Relaxed structures from a DFT study of gaseous TeHMe; name: hydrido(methyl)tellurium

They can include metastable forms and fragments. An ion may have rearranged or come apart. Learned potentials proposed many of the starting structures.

The neutral form of TeHMe (1 C, 4 H and 1 Te atoms, singlet), relaxed in ωB97X-D3(BJ):
6
pbc="F F F"
Te 0.373 -0.766 1.356
H -1.122 -0.273 1.853
C 0.194 0.151 -0.56
H -0.635 -0.287 -1.11
H 1.126 -0.049 -1.088
H 0.063 1.225 -0.451

The cation of TeHMe (1 C, 4 H and 1 Te atoms, charge +1, doublet), relaxed in ωB97X-D3(BJ):
6
pbc="F F F"
Te 0.652 -0.826 1.168
H -0.774 -0.53 1.956
C 0.098 0.215 -0.575
H -0.798 -0.258 -0.978
H 0.93 0.15 -1.273
H -0.109 1.249 -0.297

The anion of TeHMe (1 C, 4 H and 1 Te atoms, charge -1, doublet), relaxed in ωB97X-D3(BJ):
6
pbc="F F F"
Te -2.582 0.76 1.184
H -1.454 0.234 2.283
C 1.006 -0.248 -0.865
H 0.052 0.022 -0.423
H 1.06 -0.579 -1.895
H 1.917 -0.19 -0.283
